Relaxed structures from a DFT study of HBr adsorbed on bare Pt(111)

They can include metastable forms and reference structures, such as a clean host or a free molecule. Learned potentials proposed many of the starting structures, and made any amorphous part.

A slab (BrHPt64), relaxed in vdW-DF2 with the first 32 atoms held:
66
Lattice="11.6431 0 0 -5.8215 10.0832 0 0 0 25.1688" pbc="T T F"
Pt 0 1.681 5.244
Pt 2.911 1.681 5.244
Pt 5.821 1.681 5.244
Pt 8.732 1.681 5.244
Pt -1.456 4.201 5.244
Pt 1.456 4.201 5.244
Pt 4.366 4.201 5.244
Pt 7.277 4.201 5.244
Pt -2.911 6.722 5.244
Pt 0 6.722 5.244
Pt 2.911 6.722 5.244
Pt 5.821 6.722 5.244
Pt -4.366 9.243 5.244
Pt -1.456 9.243 5.244
Pt 1.456 9.243 5.244
Pt 4.366 9.243 5.244
Pt 1.456 0.84 7.62
Pt 4.366 0.84 7.62
Pt 7.277 0.84 7.62
Pt 10.188 0.84 7.62
Pt 0 3.361 7.62
Pt 2.911 3.361 7.62
Pt 5.821 3.361 7.62
Pt 8.732 3.361 7.62
Pt -1.456 5.882 7.62
Pt 1.456 5.882 7.62
Pt 4.366 5.882 7.62
Pt 7.277 5.882 7.62
Pt -2.911 8.402 7.62
Pt 0 8.402 7.62
Pt 2.911 8.402 7.62
Pt 5.821 8.402 7.62
Pt 1.441 2.517 9.956
Pt 4.377 2.509 9.957
Pt 7.278 2.51 9.961
Pt 10.166 2.503 9.956
Pt -0.007 5.038 9.957
Pt 2.902 5.049 9.96
Pt 5.821 5.032 9.957
Pt -2.914 5.07 10.011
Pt -4.363 7.567 9.983
Pt -1.462 7.564 9.986
Pt 1.455 7.595 9.994
Pt 4.354 7.574 9.961
Pt -5.808 10.065 10.004
Pt -2.903 10.075 9.982
Pt 2.879 10.081 9.995
Pt -0.007 10.05 10.053
Pt 2.895 1.738 12.328
Pt 0.04 6.68 12.326
Pt 5.76 6.696 12.322
Pt -0.042 1.725 12.382
Pt 5.828 1.743 12.394
Pt 8.722 1.684 12.4
Pt -1.438 4.143 12.38
Pt 7.238 4.147 12.381
Pt 1.454 4.199 12.377
Pt 4.345 4.207 12.372
Pt -2.921 6.549 12.369
Pt 2.901 6.697 12.379
Pt -4.52 9.323 12.363
Pt -1.329 9.333 12.368
Pt 4.3 9.251 12.382
Pt 1.496 9.24 12.602
H 1.533 9.223 14.166
Br -2.915 8.39 14.367

A slab (BrHPt64), relaxed in RPBE with the first 32 atoms held:
66
Lattice="11.2922 0 0 -5.6461 9.7794 0 0 0 24.4104" pbc="T T F"
Pt 0 1.63 5.085
Pt 2.824 1.63 5.085
Pt 5.646 1.63 5.085
Pt 8.469 1.63 5.085
Pt -1.412 4.074 5.085
Pt 1.412 4.074 5.085
Pt 4.234 4.074 5.085
Pt 7.058 4.074 5.085
Pt -2.824 6.52 5.085
Pt 0 6.52 5.085
Pt 2.823 6.52 5.085
Pt 5.646 6.52 5.085
Pt -4.234 8.965 5.085
Pt -1.412 8.965 5.085
Pt 1.412 8.965 5.085
Pt 4.234 8.965 5.085
Pt 1.412 0.815 7.39
Pt 4.234 0.815 7.39
Pt 7.058 0.815 7.39
Pt 9.881 0.815 7.39
Pt 0 3.26 7.39
Pt 2.823 3.26 7.39
Pt 5.646 3.26 7.39
Pt 8.469 3.26 7.39
Pt -1.412 5.705 7.39
Pt 1.412 5.705 7.39
Pt 4.234 5.705 7.39
Pt 7.058 5.705 7.39
Pt -2.824 8.149 7.39
Pt 0 8.149 7.39
Pt 2.823 8.149 7.39
Pt 5.646 8.149 7.39
Pt 8.449 -0.001 9.685
Pt 1.403 2.445 9.659
Pt 4.243 2.44 9.66
Pt 7.06 2.439 9.662
Pt 9.869 2.434 9.658
Pt -2.824 4.915 9.701
Pt -0.003 4.888 9.659
Pt 2.818 4.895 9.663
Pt 5.646 4.883 9.659
Pt -4.233 7.337 9.678
Pt -1.415 7.335 9.68
Pt 4.226 7.341 9.663
Pt 1.413 7.357 9.687
Pt -5.63 9.764 9.698
Pt -2.817 9.776 9.677
Pt -0.009 9.755 9.73
Pt 8.468 1.634 12.004
Pt -0.026 1.662 11.994
Pt 2.816 1.677 11.96
Pt 5.656 1.671 11.999
Pt -1.398 4.035 11.993
Pt 7.035 4.036 11.993
Pt 1.413 4.074 11.994
Pt 4.224 4.078 11.991
Pt -2.828 6.4 11.999
Pt 0.035 6.486 11.958
Pt 2.82 6.502 11.994
Pt 5.602 6.497 11.956
Pt -4.337 9.021 11.995
Pt -1.322 9.026 11.997
Pt 4.196 8.971 11.993
Pt 1.445 8.965 12.15
H 1.494 8.956 13.702
Br -2.828 8.138 13.961
